Relaxed crystal structures

Fe2O3 (C2/c), relaxed in r2SCAN+U:
{"group": "C2/c", "cell": {"a": 8.639, "b": 5.183, "c": 9.421, "beta": 86.05}, "sites": [["Fe", "8f", -0.0204, 0.3074, 0.8974], ["Fe", "8f", 0.326, 0.3176, 0.8458], ["O", "4a", 0, 0, 0], ["O", "8f", 0.1587, 0.4493, -0.0034], ["O", "4e", 0, 0.6282, 0.75], ["O", "8f", 0.1586, 0.1648, 0.743]]}

Fe2O3 (C2/c), relaxed in r2SCAN+U:
{"group": "C2/c", "cell": {"a": 8.69, "b": 5.164, "c": 11.168, "beta": 122.37}, "sites": [["Fe", "8f", 0.0925, 0.8812, 0.8954], ["Fe", "8f", 0.3997, 0.8799, 0.8453], ["O", "4a", 0, 0, 0], ["O", "8f", 0.1454, 0.5381, 0.997], ["O", "4e", 0, 0.1783, 0.75], ["O", "8f", 0.1586, 0.7108, 0.7531]]}

Fe2O3 (C2/c), relaxed in r2SCAN+U:
{"group": "C2/c", "cell": {"a": 9.213, "b": 4.925, "c": 11.034, "beta": 121.59}, "sites": [["Fe", "8f", 0.0721, 0.8084, 0.8968], ["Fe", "8f", 0.7242, 0.7986, 0.8458], ["O", "4a", 0, 0, 0], ["O", "8f", 0.2975, 0.0088, 0.9985], ["O", "4e", 0, 0.1192, 0.75], ["O", "8f", 0.1522, 0.6442, 0.741]]}

Fe2O3 (P42/ncm), relaxed in r2SCAN+U:
{"group": "P4_2/ncm", "origin": 2, "cell": {"a": 5.72, "c": 9.795}, "sites": [["Fe", "8i", 0.0797, 0.0797, 0.1687], ["O", "8i", 0.9147, 0.9147, 0.3013], ["O", "4d", 0, 0, 0]]}

Fe2O3 (Cc), relaxed in r2SCAN+U:
{"group": "Cc", "cell": {"a": 9.23, "b": 4.929, "c": 10.061, "beta": 110.81}, "sites": [["Fe", "4a", 0, 0.0401, 0], ["Fe", "4a", 0.0502, 0.4435, 0.2642], ["Fe", "4a", 0.2004, 0.4437, 0.5591], ["Fe", "4a", 0.2558, 0.0528, 0.8113], ["O", "4a", 0.0688, 0.2425, 0.6559], ["O", "4a", 0.129, 0.1335, 0.4104], ["O", "4a", 0.1667, 0.241, 0.1606], ["O", "4a", 0.2856, 0.3957, 0.922], ["O", "4a", 0.3632, 0.2374, 0.6772], ["O", "4a", 0.4649, 0.1102, 0.4025]]}

Fe3TiO6 (P-1), relaxed in r2SCAN+U:
{"group": "P-1", "cell": {"a": 5.264, "b": 5.294, "c": 11.22, "alpha": 118.15, "beta": 118.75, "gamma": 55.76}, "sites": [["Ti", "2i", 0.2556, 0.8813, 0.8941], ["Fe", "2i", 0.9317, 0.5393, 0.8469], ["Fe", "2i", 0.8734, 0.2664, 0.3988], ["Fe", "2i", 0.5171, 0.9335, 0.3485], ["O", "1a", 0, 0, 0], ["O", "1b", 0, 0, 0.5], ["O", "2i", 0.3116, 0.2862, 0.9919], ["O", "2i", 0.3056, 0.2875, 0.498], ["O", "2i", 0.8958, 0.099, 0.7519], ["O", "2i", 0.5054, 0.8073, 0.7412], ["O", "2i", 0.7614, 0.502, 0.2394]]}
